Relaxed surfaces of Li2SeS2CuCs3 (Pmma)

Miller indices refer to the conventional cell with roughly a = 6.5 Å, b = 10.6 Å, c = 7.5 Å. A slab's termination, or an adsorbate's site, needn't be the most stable one. Unless it was free, the lattice is the bulk crystal's, which may come from another functional.

A (001) slab (12 Cs, 4 Cu, 8 Li, 8 S and 4 Se atoms), relaxed in r2SCAN+rVV10:
36
Lattice="6.6397 0 0 0 10.5149 0 0 0 29.0051" pbc="T T F"
Cs 1.66 0 8.076
Cs 4.98 3.391 8.573
Cs 4.98 7.124 8.573
Se 4.98 0 9.512
S 1.66 3.11 9.536
S 1.66 7.405 9.536
Cu 1.66 5.257 9.611
Li 0.025 1.649 10.801
Li 3.295 1.649 10.801
Li 0.025 8.866 10.801
Li 3.295 8.866 10.801
Se 1.66 0 12.022
S 4.98 3.114 12.125
Cu 4.98 5.257 12.069
S 4.98 7.401 12.125
Cs 1.66 3.41 13.168
Cs 1.66 7.105 13.168
Cs 4.98 0 13.408
Cs 1.66 0 15.597
Cs 4.98 3.41 15.837
Cs 4.98 7.105 15.837
S 1.66 3.114 16.88
Cu 1.66 5.257 16.936
S 1.66 7.401 16.88
Se 4.98 0 16.983
Li 3.345 1.649 18.204
Li 6.615 1.649 18.204
Li 3.345 8.866 18.204
Li 6.615 8.866 18.204
Cu 4.98 5.257 19.394
Se 1.66 0 19.494
S 4.98 3.11 19.469
S 4.98 7.405 19.469
Cs 1.66 3.391 20.432
Cs 1.66 7.124 20.432
Cs 4.98 0 20.929

A (001) slab (18 Cs, 6 Cu, 12 Li, 12 S and 6 Se atoms), relaxed in r2SCAN+rVV10 with the first 18 atoms held:
54
Lattice="6.6397 0 0 0 10.5149 0 0 0 36.4134" pbc="T T F"
Cs 1.66 0 15.598
Cs 4.98 3.398 15.842
Cs 4.98 7.117 15.842
S 1.66 3.099 16.871
Cu 1.66 5.257 16.94
S 1.66 7.416 16.871
Se 4.98 0 16.977
Li 0 1.673 18.207
Li 3.32 1.673 18.207
Li 0 8.842 18.207
Li 3.32 8.842 18.207
Se 1.66 0 19.436
S 4.98 3.099 19.543
Cu 4.98 5.257 19.473
S 4.98 7.416 19.543
Cs 1.66 3.398 20.572
Cs 1.66 7.117 20.572
Cs 4.98 0 20.815
Cs 1.66 0 8.076
Cs 4.98 3.391 8.573
Cs 4.98 7.124 8.573
Se 4.98 0 9.512
S 1.66 3.11 9.536
S 1.66 7.405 9.536
Cu 1.66 5.257 9.611
Li 0.025 1.649 10.801
Li 3.295 1.649 10.801
Li 0.025 8.866 10.801
Li 3.295 8.866 10.801
Se 1.66 0 12.022
S 4.98 3.114 12.125
Cu 4.98 5.257 12.069
S 4.98 7.401 12.125
Cs 1.66 3.41 13.168
Cs 1.66 7.105 13.168
Cs 4.98 0 13.408
Cs 1.66 0 23.005
Cs 4.98 3.41 23.245
Cs 4.98 7.105 23.245
S 1.66 3.114 24.288
Cu 1.66 5.257 24.344
S 1.66 7.401 24.288
Se 4.98 0 24.392
Li 3.345 1.649 25.613
Li 6.615 1.649 25.613
Li 3.345 8.866 25.613
Li 6.615 8.866 25.613
Cu 4.98 5.257 26.803
Se 1.66 0 26.902
S 4.98 3.11 26.877
S 4.98 7.405 26.877
Cs 1.66 3.391 27.84
Cs 1.66 7.124 27.84
Cs 4.98 0 28.338
